Relaxed structures: P-31m BaSb2O6(10-11) on R-3c LaAlO3(11-20)

2 cells of BaSb2O6(10-11) on 2 of LaAlO3(11-20), with [1-210] along [1-10-1]; the film is strained by +2.5% and +0.5% in the plane and −1.1% along its normal. The learned potential PET-MAD placed the film on the substrate, for up to three pairs of terminations. DFT then relaxed up to 6 Å on each side of the interface, with the rest of the substrate held and the rest of the film rigid, and the same atoms of each slab alone.

The interface (28 Al, 12 Ba, 28 La, 156 O and 24 Sb atoms), relaxed in r2SCAN+rVV10:
248
Lattice="5.3394 0 0 -0.0407 15.1165 0 0 0 53.76" pbc="T T F"
O 3.661 0.018 7.212
O 1.663 3.761 7.208
O 3.64 7.576 7.212
O 1.642 11.319 7.208
O -0.013 5.671 8.115
La 2.653 5.672 8.135
O -0.034 13.23 8.115
La 2.632 13.231 8.135
O -0.005 1.888 8.24
La 2.662 1.891 8.176
O -0.025 9.446 8.24
La 2.642 9.449 8.176
Al 0.2 3.797 8.302
Al 5.107 7.542 8.303
Al 0.18 11.356 8.302
Al 5.086 15.1 8.303
O 3.891 3.825 9.312
O 1.415 7.513 9.321
O 3.871 11.383 9.312
O 1.394 15.071 9.321
O 1.177 3.83 9.811
O 4.129 7.504 9.812
O 1.157 11.388 9.811
O 4.109 15.062 9.812
O 2.667 1.89 10.795
O 2.646 9.448 10.795
Al 2.667 0.007 10.899
La -0.005 1.89 10.902
Al 2.662 3.771 10.898
La -0.015 5.671 10.922
Al 2.647 7.565 10.899
La -0.025 9.449 10.902
Al 2.641 11.329 10.898
La -0.035 13.229 10.922
O 2.654 5.668 10.99
O 2.633 13.226 10.99
O 1.22 0.08 12.115
O 4.11 3.7 12.113
O 1.199 7.638 12.115
O 4.09 11.258 12.113
O 3.873 0.086 12.381
O 1.455 3.691 12.381
O 3.853 7.644 12.381
O 1.435 11.249 12.381
O -0.015 5.669 13.426
O -0.036 13.227 13.426
Al 0 0 13.576
La 2.665 1.89 13.576
Al -0.01 3.779 13.576
La 2.654 5.669 13.576
Al -0.02 7.558 13.576
La 2.644 9.448 13.576
Al -0.031 11.337 13.576
La 2.634 13.227 13.576
O -0.005 1.89 13.727
O -0.025 9.448 13.727
O 3.919 3.885 14.839
O 1.39 7.452 14.839
O 3.899 11.444 14.839
O 1.37 15.01 14.839
O 1.249 3.885 14.989
O 4.06 7.452 14.989
O 1.229 11.444 14.989
O 4.039 15.01 14.989
O 2.665 1.89 16.101
O 2.644 9.448 16.101
Al 2.67 0 16.251
La -0.005 1.89 16.251
Al 2.659 3.779 16.251
La -0.015 5.669 16.251
Al 2.649 7.558 16.251
La -0.025 9.448 16.251
Al 2.639 11.337 16.251
La -0.036 13.227 16.251
O 2.654 5.669 16.402
O 2.634 13.227 16.402
O 1.26 0.106 17.513
O 4.07 3.673 17.513
O 1.239 7.665 17.513
O 4.049 11.231 17.513
O 3.929 0.106 17.664
O 1.4 3.673 17.664
O 3.909 7.665 17.664
O 1.38 11.231 17.664
O -0.015 5.669 18.776
O -0.036 13.227 18.776
Al 0 0 18.926
La 2.665 1.89 18.926
Al -0.01 3.779 18.926
La 2.654 5.669 18.926
Al -0.02 7.558 18.926
La 2.644 9.448 18.926
Al -0.031 11.337 18.926
La 2.634 13.227 18.926
O -0.005 1.89 19.076
O -0.025 9.448 19.076
O 1.449 7.469 20.118
O 1.43 15.017 20.12
O 3.879 3.853 20.153
O 3.915 11.412 20.209
O 1.25 11.434 20.318
O 1.204 3.868 20.408
O 4.105 7.475 20.393
O 4.088 15.066 20.413
O 2.624 1.903 21.506
O 2.633 9.439 21.524
Al 2.65 0.003 21.623
La 5.299 1.906 21.58
Al 2.656 3.779 21.636
La 5.306 5.651 21.604
Al 2.653 7.53 21.588
La 5.311 9.46 21.579
Al 2.633 11.379 21.607
La 5.289 13.198 21.618
O 2.677 5.649 21.708
O 2.682 13.252 21.722
O 1.127 0.062 22.687
O 1.198 7.524 22.688
O 4.109 3.717 22.788
O 3.991 11.24 22.91
O 1.34 11.343 22.958
O 3.805 0.139 23.23
O 1.426 3.751 23.246
O 3.84 7.61 23.185
Al 0.094 0.001 24.142
O 0.09 9.383 24.088
Al 5.172 3.802 24.247
O 5.292 5.722 24.215
Al 0.179 7.576 24.151
La 2.615 9.528 24.226
Al 5.298 11.247 24.215
O 5.106 13.241 24.157
La 2.597 5.753 24.343
La 2.574 1.863 24.473
O 5.292 1.912 24.491
La 2.602 13.214 24.47
O 1.423 15.032 25.308
O 3.738 3.897 25.395
O 1.633 7.676 25.356
O 1.231 11.485 25.539
O 4.15 10.783 25.745
O 1.362 4.789 26.516
O 3.747 13.083 26.726
O 2.496 2.084 26.892
Sb -0.027 11.773 27.042
Sb 3.019 3.885 27.268
O 3.955 5.71 27.415
Ba 0.25 0.795 27.682
O 0.98 13.368 27.659
Ba 2.736 8.487 27.902
O 1.492 10.923 28.126
O 4.691 3.332 28.172
Sb 0.31 5.068 28.25
Sb 2.659 12.618 28.358
O 4.188 11.351 28.634
O 0.859 6.939 28.727
O 1.954 4.17 28.924
O 3.434 14.412 28.86
O 1.269 0.461 30.162
O 4.992 5.203 30.163
O 3.956 8.052 30.156
O 2.252 12.68 30.296
Sb 0.245 7 30.669
Sb 2.882 14.568 30.715
O 1.287 8.704 30.906
O 3.938 1.149 31.011
Ba 0.151 11.282 31.195
Ba 2.978 3.71 31.283
O 1.887 6.302 31.567
O 4.531 13.843 31.595
Sb 0.254 0.432 31.865
Sb 2.904 7.99 31.865
O 0.867 2.287 32.338
O 3.516 9.845 32.338
O 4.541 6.961 32.387
O 1.851 14.519 32.387
O 3.956 3.429 33.713
O 1.266 10.987 33.713
O 4.979 0.544 33.762
O 2.289 8.103 33.762
Sb 0.254 2.397 34.235
Sb 2.903 9.955 34.235
O 1.273 4.101 34.534
O 3.922 11.659 34.534
Ba 0.241 6.664 34.826
Ba 2.89 14.222 34.826
O 1.897 1.673 35.122
O 4.547 9.231 35.122
Sb 2.916 3.378 35.419
Sb 0.226 10.936 35.419
O 4.554 2.348 35.941
O 3.529 5.232 35.892
O 1.863 9.906 35.941
O 0.839 12.791 35.892
O 2.302 3.49 37.316
O 1.278 6.374 37.267
O 4.951 11.048 37.316
O 3.928 13.932 37.267
Sb 2.916 5.342 37.789
Sb 0.226 12.901 37.789
O 3.934 7.047 38.088
O 1.244 14.605 38.088
Ba 0.253 2.051 38.38
Ba 2.902 9.609 38.38
O 4.559 4.618 38.676
O 1.869 12.177 38.676
Sb 0.238 6.323 38.973
Sb 2.888 13.882 38.973
O 3.541 0.62 39.446
O 0.851 8.178 39.446
O 1.876 5.294 39.495
O 4.525 12.852 39.495
O 1.291 1.762 40.821
O 3.94 9.32 40.821
O 4.963 6.436 40.87
O 2.274 13.994 40.87
Sb 2.928 0.73 41.343
Sb 0.238 8.288 41.343
O 3.947 2.434 41.642
O 1.257 9.992 41.642
Ba 2.882 4.989 41.885
Ba 0.192 12.548 41.885
O 4.576 0.016 42.239
O 1.885 7.574 42.239
Sb 0.254 1.712 42.544
Sb 2.904 9.27 42.544
O 0.94 3.52 43.004
O 3.589 11.078 43.004
O 1.907 0.687 43.07
O 4.556 8.245 43.07
O 4.048 4.732 44.189
O 1.358 12.29 44.189
O 5.012 1.847 44.467
O 2.322 9.406 44.467
Sb 0.306 3.713 44.896
Sb 2.955 11.271 44.896
O 1.291 5.463 45.007
O 3.94 13.021 45.007
Ba 2.87 0.347 45.505
Ba 0.18 7.905 45.505
O 1.988 3.146 45.834
O 4.638 10.704 45.834
Sb 3.021 4.872 45.851
Sb 0.331 12.43 45.851
O 3.374 6.582 46.518
O 0.684 14.14 46.518
O 4.579 3.842 46.553
O 1.888 11.4 46.553

The strained slab of P-31m BaSb2O6(10-11) alone (12 Ba, 72 O and 24 Sb atoms), relaxed in r2SCAN+rVV10:
108
Lattice="5.3394 0 0 -0.0407 15.1165 0 0 0 33.6" pbc="T T F"
O 2.432 2.168 6.906
O 1.238 4.899 6.874
O 5.081 9.726 6.905
O 3.888 12.457 6.875
Sb 2.79 3.869 7.576
O 3.832 5.587 7.575
Sb 0.1 11.427 7.576
O 1.142 13.144 7.575
Ba 0.282 0.807 7.9
Ba 2.933 8.365 7.899
O 4.52 3.275 8.412
O 1.83 10.832 8.412
Sb 0.166 5.016 8.521
Sb 2.816 12.574 8.521
O 0.793 6.885 8.941
O 3.443 14.442 8.941
O 1.765 4.006 9.232
O 4.415 11.563 9.232
O 1.261 0.483 10.34
O 3.91 8.042 10.34
O 4.87 5.218 10.402
O 2.18 12.776 10.402
Sb 0.22 7.022 10.862
Sb 2.869 14.58 10.862
O 3.935 1.151 11.165
O 1.244 8.71 11.165
Ba 2.94 3.733 11.528
Ba 0.25 11.291 11.528
O 1.857 6.299 11.757
O 4.507 13.857 11.757
Sb 0.24 0.432 12.061
Sb 2.889 7.99 12.061
O 0.852 2.287 12.534
O 3.502 9.845 12.534
O 4.527 6.961 12.584
O 1.837 14.519 12.584
O 3.942 3.429 13.91
O 1.252 10.987 13.91
O 4.965 0.544 13.958
O 2.275 8.103 13.958
Sb 0.239 2.397 14.431
Sb 2.889 9.955 14.431
O 1.258 4.101 14.731
O 3.907 11.659 14.731
Ba 0.226 6.664 15.022
Ba 2.876 14.222 15.022
O 1.883 1.673 15.318
O 4.532 9.231 15.318
Sb 2.901 3.378 15.615
Sb 0.211 10.936 15.615
O 4.539 2.348 16.138
O 3.514 5.232 16.089
O 1.849 9.906 16.138
O 0.824 12.791 16.089
O 2.287 3.49 17.512
O 1.264 6.374 17.464
O 4.937 11.048 17.512
O 3.913 13.932 17.464
Sb 2.901 5.342 17.985
Sb 0.211 12.901 17.985
O 3.92 7.047 18.285
O 1.23 14.605 18.285
Ba 0.239 2.051 18.576
Ba 2.888 9.609 18.576
O 4.545 4.618 18.872
O 1.855 12.177 18.872
Sb 0.224 6.323 19.169
Sb 2.873 13.882 19.169
O 3.527 0.62 19.643
O 0.837 8.178 19.643
O 1.861 5.294 19.692
O 4.511 12.852 19.692
O 1.276 1.762 21.018
O 3.926 9.32 21.018
O 4.949 6.436 21.066
O 2.259 13.994 21.066
Sb 2.914 0.73 21.54
Sb 0.223 8.288 21.54
O 3.932 2.434 21.839
O 1.242 9.992 21.839
Ba 2.868 4.989 22.081
Ba 0.178 12.548 22.081
O 4.561 0.016 22.436
O 1.871 7.574 22.436
Sb 0.24 1.712 22.741
Sb 2.889 9.27 22.741
O 0.925 3.52 23.201
O 3.575 11.078 23.201
O 1.892 0.687 23.267
O 4.542 8.245 23.267
O 4.034 4.732 24.385
O 1.344 12.29 24.385
O 4.997 1.847 24.663
O 2.307 9.406 24.663
Sb 0.291 3.713 25.093
Sb 2.941 11.271 25.093
O 1.276 5.463 25.203
O 3.926 13.021 25.203
Ba 2.856 0.347 25.702
Ba 0.166 7.905 25.702
O 1.974 3.146 26.03
Sb 3.007 4.872 26.047
O 4.623 10.704 26.03
Sb 0.317 12.43 26.047
O 4.564 3.842 26.749
O 3.359 6.582 26.715
O 1.874 11.4 26.749
O 0.669 14.14 26.715

The interface (28 Al, 12 Ba, 28 La, 156 O and 24 Sb atoms), relaxed in r2SCAN+rVV10:
248
Lattice="5.3394 0 0 -0.0407 15.1165 0 0 0 53.76" pbc="T T F"
O 1.657 0.021 7.163
O 1.631 3.772 7.207
O 1.637 7.579 7.163
O 1.61 11.33 7.207
O 5.159 5.679 8.01
O 5.139 13.237 8.01
La 2.596 5.682 8.132
La 2.575 13.24 8.132
La 2.603 1.896 8.15
O 5.227 1.883 8.177
O 5.207 9.441 8.177
La 2.583 9.454 8.15
Al 0.139 3.81 8.277
Al 0.149 7.535 8.255
Al 0.118 11.368 8.277
Al 0.129 15.093 8.255
O 3.912 3.824 9.36
O 3.961 7.517 9.438
O 3.891 11.382 9.36
O 3.941 15.075 9.438
O 1.189 3.871 9.748
O 1.243 7.45 9.68
O 1.169 11.429 9.748
O 1.223 15.008 9.68
O 2.647 1.891 10.751
O 2.627 9.449 10.751
Al 2.665 0.006 10.875
La 5.32 1.877 10.878
Al 2.667 3.773 10.874
La 5.282 5.689 10.902
Al 2.644 7.564 10.875
La 5.3 9.436 10.878
Al 2.647 11.331 10.874
La 5.261 13.247 10.902
O 2.71 5.666 10.994
O 2.69 13.225 10.994
O 4.091 3.672 12.117
O 4.071 11.23 12.117
O 1.333 0.093 12.228
O 3.996 0.099 12.222
O 1.313 7.651 12.228
O 3.975 7.658 12.222
O 1.436 3.693 12.338
O 1.416 11.251 12.338
O -0.015 5.669 13.402
O -0.036 13.227 13.402
Al 0 0 13.553
La 2.665 1.89 13.553
Al -0.01 3.779 13.553
La 2.654 5.669 13.553
Al -0.02 7.558 13.553
La 2.644 9.448 13.553
Al -0.031 11.337 13.553
La 2.634 13.227 13.553
O -0.005 1.89 13.703
O -0.025 9.448 13.703
O 3.919 3.885 14.815
O 1.39 7.452 14.815
O 3.899 11.444 14.815
O 1.37 15.01 14.815
O 1.249 3.885 14.965
O 4.06 7.452 14.965
O 1.229 11.444 14.965
O 4.039 15.01 14.965
O 2.665 1.89 16.077
O 2.644 9.448 16.077
Al 2.67 0 16.227
La -0.005 1.89 16.227
Al 2.659 3.779 16.227
La -0.015 5.669 16.227
Al 2.649 7.558 16.227
La -0.025 9.448 16.227
Al 2.639 11.337 16.227
La -0.036 13.227 16.227
O 2.654 5.669 16.378
O 2.634 13.227 16.378
O 1.26 0.106 17.489
O 4.07 3.673 17.489
O 1.239 7.665 17.489
O 4.049 11.231 17.489
O 3.929 0.106 17.64
O 1.4 3.673 17.64
O 3.909 7.665 17.64
O 1.38 11.231 17.64
O -0.015 5.669 18.752
O -0.036 13.227 18.752
Al 0 0 18.902
La 2.665 1.89 18.902
Al -0.01 3.779 18.902
La 2.654 5.669 18.902
Al -0.02 7.558 18.902
La 2.644 9.448 18.902
Al -0.031 11.337 18.902
La 2.634 13.227 18.902
O -0.005 1.89 19.052
O -0.025 9.448 19.052
O 1.456 7.433 20.098
O 3.869 11.419 20.138
O 1.414 15.029 20.102
O 3.976 3.861 20.234
O 1.296 3.898 20.275
O 1.202 11.428 20.348
O 4.071 15.036 20.342
O 4.117 7.494 20.408
O 2.674 1.906 21.439
O 2.605 9.439 21.474
La 5.284 13.23 21.534
Al 2.672 0.013 21.557
La 5.309 1.915 21.567
Al 2.657 3.793 21.607
La 5.317 5.63 21.565
Al 2.629 7.556 21.607
La 5.28 9.482 21.596
Al 2.635 11.324 21.592
O 2.728 5.67 21.718
O 2.642 13.237 21.678
O 1.219 0.087 22.674
O 1.097 7.537 22.659
O 4.077 11.294 22.769
O 1.312 3.721 22.884
O 3.858 0.135 23.088
O 3.962 3.642 23.051
O 1.416 11.329 23.081
O 3.753 7.676 23.28
O 5.122 13.341 24.018
Al 0.173 0.019 24.11
Al 0.066 7.583 24.11
Al 0.096 3.718 24.211
O 5.154 5.613 24.249
Al 5.25 11.424 24.193
La 2.609 13.165 24.2
O -0.003 1.839 24.31
La 2.662 1.842 24.33
O 0.015 9.47 24.279
La 2.602 5.704 24.382
La 2.477 9.474 24.624
O 1.388 7.458 25.31
O 1.593 14.98 25.291
O 1.485 3.748 25.446
O 3.865 11.337 25.448
O 0.956 11.907 25.745
O 3.872 2.676 26.564
O 3.028 5.467 26.802
O 1.295 9.674 26.836
Sb 5.104 10.99 27.019
Sb 2.297 3.759 27.272
O 3.99 9.364 27.404
O 1.338 1.962 27.539
Ba 5.285 6.888 27.682
Ba 2.162 14.432 27.864
O 3.586 11.83 28.077
O 0.63 4.347 28.18
Sb 4.977 2.599 28.302
Sb 2.43 10.175 28.375
O 0.862 11.401 28.675
O 4.402 0.712 28.76
O 3.355 3.534 28.945
O 1.734 8.367 28.931
O 0.26 2.47 30.218
O 4.002 7.24 30.194
O 1.242 14.73 30.213
O 2.966 10.107 30.282
Sb 4.995 0.668 30.713
Sb 2.34 8.225 30.761
O 3.933 14.086 30.993
O 1.32 6.528 31.058
Ba 2.285 3.966 31.313
Ba 5.041 11.521 31.253
O 3.353 1.383 31.595
O 0.694 8.954 31.648
Sb 4.998 7.251 31.91
Sb 2.308 14.809 31.91
O 0.711 0.722 32.432
O 4.386 5.396 32.383
O 3.361 8.28 32.432
O 1.695 12.954 32.383
O 1.296 4.254 33.758
O 0.273 7.138 33.807
O 3.946 11.812 33.758
O 2.922 14.697 33.807
Sb 4.999 5.286 34.28
Sb 2.309 12.844 34.28
O 3.98 3.582 34.579
O 1.29 11.14 34.579
Ba 5.012 1.019 34.871
Ba 2.322 8.578 34.871
O 3.355 6.01 35.166
O 0.665 13.568 35.166
Sb 2.336 4.305 35.464
Sb 4.986 11.863 35.464
O 1.724 2.45 35.937
O 4.373 10.008 35.937
O 0.699 5.335 35.986
O 3.348 12.893 35.986
O 3.974 1.309 37.312
O 1.284 8.867 37.312
O 2.951 4.193 37.361
O 0.261 11.751 37.361
Sb 2.337 2.341 37.834
Sb 4.986 9.899 37.834
O 1.318 0.636 38.133
O 3.967 8.194 38.133
Ba 4.999 5.632 38.425
Ba 2.309 13.19 38.425
O 0.693 3.064 38.721
O 3.343 10.623 38.721
Sb 5.014 1.359 39.018
Sb 2.324 8.918 39.018
O 3.377 2.389 39.54
O 1.711 7.063 39.491
O 0.686 9.947 39.54
O 4.361 14.621 39.491
O 0.289 1.247 40.915
O 3.962 5.921 40.866
O 2.938 8.806 40.915
O 1.272 13.479 40.866
Sb 2.325 6.953 41.388
Sb 4.974 14.511 41.388
O 1.306 5.249 41.687
O 3.955 12.807 41.687
Ba 2.37 2.693 41.93
Ba 5.019 10.252 41.93
O 3.367 0.109 42.284
O 0.677 7.667 42.284
Sb 4.998 5.971 42.589
Sb 2.308 13.529 42.589
O 4.313 4.163 43.049
O 1.623 11.722 43.049
O 3.346 6.996 43.115
O 0.656 14.554 43.115
O 1.204 2.951 44.234
O 3.853 10.509 44.234
O 0.241 5.835 44.511
O 2.89 13.393 44.511
Sb 4.947 3.97 44.941
Sb 2.256 11.528 44.941
O 3.962 2.22 45.052
O 1.272 9.778 45.052
Ba 2.382 7.336 45.55
Ba 5.032 14.894 45.55
Sb 2.231 2.811 45.895
O 3.264 4.537 45.879
Sb 4.881 10.37 45.895
O 0.574 12.096 45.879
O 1.879 1.101 46.563
O 0.674 3.841 46.597
O 4.528 8.659 46.563
O 3.323 11.399 46.597

The interface (28 Al, 12 Ba, 28 La, 156 O and 24 Sb atoms), relaxed in r2SCAN+rVV10:
248
Lattice="5.3394 0 0 -0.0407 15.1165 0 0 0 53.76" pbc="T T F"
O 1.689 0.021 7.194
O 3.636 3.759 7.196
O 1.669 7.579 7.194
O 3.615 11.317 7.196
O -0.015 5.668 8.09
La 2.654 5.67 8.135
O -0.035 13.226 8.09
La 2.633 13.228 8.135
O -0.003 1.89 8.222
La 2.665 1.893 8.18
O -0.024 9.448 8.222
La 2.645 9.451 8.18
Al 5.11 3.799 8.284
Al 0.199 7.539 8.284
Al 5.09 11.357 8.284
Al 0.179 15.097 8.284
O 1.404 3.832 9.349
O 3.905 7.505 9.344
O 1.383 11.39 9.349
O 3.885 15.063 9.344
O 4.12 3.844 9.773
O 1.188 7.489 9.772
O 4.1 11.403 9.773
O 1.168 15.048 9.772
O 2.665 1.889 10.782
O 2.645 9.447 10.782
Al 2.655 0.007 10.898
La 5.334 1.892 10.904
Al 2.674 3.772 10.899
La 5.323 5.67 10.918
Al 2.634 7.566 10.898
La 5.313 9.45 10.904
Al 2.654 11.33 10.899
La 5.303 13.229 10.918
O 2.656 5.67 11.004
O 2.636 13.228 11.004
O 4.045 0.082 12.192
O 1.286 3.697 12.194
O 4.024 7.64 12.192
O 1.266 11.255 12.194
O 1.388 0.105 12.302
O 3.943 3.671 12.301
O 1.367 7.663 12.302
O 3.923 11.23 12.301
O -0.015 5.669 13.426
O -0.036 13.227 13.426
Al 0 0 13.577
La 2.665 1.89 13.577
Al -0.01 3.779 13.577
La 2.654 5.669 13.577
Al -0.02 7.558 13.577
La 2.644 9.448 13.577
Al -0.031 11.337 13.577
La 2.634 13.227 13.577
O -0.005 1.89 13.727
O -0.025 9.448 13.727
O 3.919 3.885 14.839
O 1.39 7.452 14.839
O 3.899 11.444 14.839
O 1.37 15.01 14.839
O 1.249 3.885 14.989
O 4.06 7.452 14.989
O 1.229 11.444 14.989
O 4.039 15.01 14.989
O 2.665 1.89 16.101
O 2.644 9.448 16.101
Al 2.67 0 16.251
La -0.005 1.89 16.251
Al 2.659 3.779 16.251
La -0.015 5.669 16.251
Al 2.649 7.558 16.251
La -0.025 9.448 16.251
Al 2.639 11.337 16.251
La -0.036 13.227 16.251
O 2.654 5.669 16.402
O 2.634 13.227 16.402
O 1.26 0.106 17.514
O 4.07 3.673 17.514
O 1.239 7.665 17.514
O 4.049 11.231 17.514
O 3.929 0.106 17.664
O 1.4 3.673 17.664
O 3.909 7.665 17.664
O 1.38 11.231 17.664
O -0.015 5.669 18.776
O -0.036 13.227 18.776
Al 0 0 18.926
La 2.665 1.89 18.926
Al -0.01 3.779 18.926
La 2.654 5.669 18.926
Al -0.02 7.558 18.926
La 2.644 9.448 18.926
Al -0.031 11.337 18.926
La 2.634 13.227 18.926
O -0.005 1.89 19.077
O -0.025 9.448 19.077
O 1.359 3.874 20.218
O 1.372 7.489 20.207
O 1.353 11.428 20.208
O 3.934 14.99 20.236
O 4.024 3.859 20.296
O 4.039 7.447 20.317
O 4.017 11.462 20.33
O 1.253 15.053 20.329
O 2.711 1.871 21.488
O 2.721 9.465 21.496
La 5.328 1.871 21.591
Al 2.66 3.771 21.591
La 0.007 5.659 21.558
Al 2.661 7.57 21.609
La 5.291 9.416 21.61
Al 2.605 11.359 21.619
La 5.286 13.234 21.607
Al 2.653 15.1 21.632
O 2.623 5.662 21.701
O 2.573 13.242 21.729
O 1.136 11.259 22.733
O 4.112 0.05 22.815
O 1.274 3.61 22.753
O 1.291 7.668 22.888
O 3.935 7.547 23.001
O 3.903 3.763 23.13
O 1.432 0.086 23.219
O 3.806 11.388 23.203
O 0.129 5.599 23.983
Al 5.192 0.068 24.249
Al 0.212 3.775 24.16
La 2.641 5.745 24.226
Al 5.317 7.48 24.208
Al 0.079 11.293 24.155
O 5.283 1.958 24.335
O 5.116 9.445 24.282
O 5.292 13.255 24.347
La 2.631 1.972 24.382
La 2.556 13.197 24.427
La 2.612 9.441 24.515
O 1.44 11.289 25.335
O 3.767 0.06 25.404
O 1.66 3.921 25.383
O 1.289 7.634 25.511
O 4.24 6.859 25.796
O 1.415 0.972 26.532
O 3.781 9.194 26.731
O 2.487 13.372 26.883
Sb 0.033 7.903 27.049
Sb 3.063 0.044 27.278
O 3.997 1.868 27.438
O 1.042 9.508 27.634
Ba 0.282 12.069 27.717
Ba 2.804 4.638 27.903
O 1.557 7.063 28.121
O 4.7 14.604 28.173
Sb 0.356 1.227 28.263
Sb 2.715 8.758 28.369
O 0.911 3.094 28.744
O 4.257 7.512 28.662
O 1.997 0.317 28.936
O 3.482 10.558 28.866
O 5.041 1.355 30.176
O 4.008 4.204 30.172
O 1.284 11.727 30.177
O 2.293 8.83 30.302
Sb 0.297 3.152 30.683
Sb 2.935 10.713 30.726
O 1.337 4.854 30.927
O 3.951 12.412 31.019
Ba 0.202 7.424 31.214
Ba 2.988 14.979 31.294
O 1.939 2.45 31.58
O 4.582 9.989 31.605
Sb 2.956 4.138 31.879
Sb 0.266 11.696 31.879
O 4.593 3.108 32.401
O 3.568 5.992 32.352
O 1.903 10.666 32.401
O 0.878 13.551 32.352
O 1.318 7.134 33.727
O 3.967 14.692 33.727
O 2.341 4.25 33.776
O 4.991 11.808 33.776
Sb 2.955 6.102 34.249
Sb 0.265 13.66 34.249
O 1.325 0.248 34.548
O 3.974 7.806 34.548
Ba 0.293 2.811 34.84
Ba 2.942 10.369 34.84
O 4.599 5.378 35.135
O 1.909 12.937 35.135
Sb 0.278 7.083 35.433
Sb 2.927 14.641 35.433
O 3.581 1.38 35.906
O 0.891 8.938 35.906
O 1.915 6.053 35.955
O 4.565 13.612 35.955
O 1.33 2.521 37.281
O 5.003 7.195 37.33
O 3.98 10.08 37.281
O 2.313 14.754 37.33
Sb 2.967 1.49 37.803
Sb 0.278 9.048 37.803
O 3.986 3.194 38.102
O 1.296 10.752 38.102
Ba 2.954 5.756 38.394
Ba 0.264 13.315 38.394
O 4.611 0.766 38.689
O 1.921 8.324 38.689
Sb 0.29 2.47 38.987
Sb 2.94 10.029 38.987
O 1.928 1.441 39.509
O 0.903 4.325 39.46
O 4.577 8.999 39.509
O 3.552 11.884 39.46
O 3.992 5.467 40.835
O 1.302 13.025 40.835
O 5.016 2.583 40.884
O 2.325 10.141 40.884
Sb 0.29 4.435 41.357
Sb 2.939 11.993 41.357
O 1.309 6.139 41.656
O 3.958 13.698 41.656
Ba 2.934 1.137 41.898
Ba 0.244 8.695 41.898
O 1.938 3.721 42.253
O 4.587 11.28 42.253
Sb 2.956 5.417 42.558
Sb 0.266 12.976 42.558
O 3.641 7.225 43.018
O 0.951 14.783 43.018
O 4.608 4.393 43.084
O 1.918 11.951 43.084
O 4.1 0.879 44.203
O 1.41 8.437 44.203
O 2.374 5.553 44.48
O 5.023 13.111 44.48
Sb 3.007 7.419 44.91
Sb 0.317 14.977 44.91
O 1.343 1.61 45.02
O 3.992 9.168 45.02
Ba 0.232 4.052 45.519
Ba 2.882 11.61 45.519
O 4.69 6.851 45.848
O 2 14.409 45.848
Sb 3.073 1.019 45.864
Sb 0.383 8.577 45.864
O 3.426 2.729 46.532
O 0.736 10.287 46.532
O 1.94 7.548 46.566
O 4.59 15.106 46.566
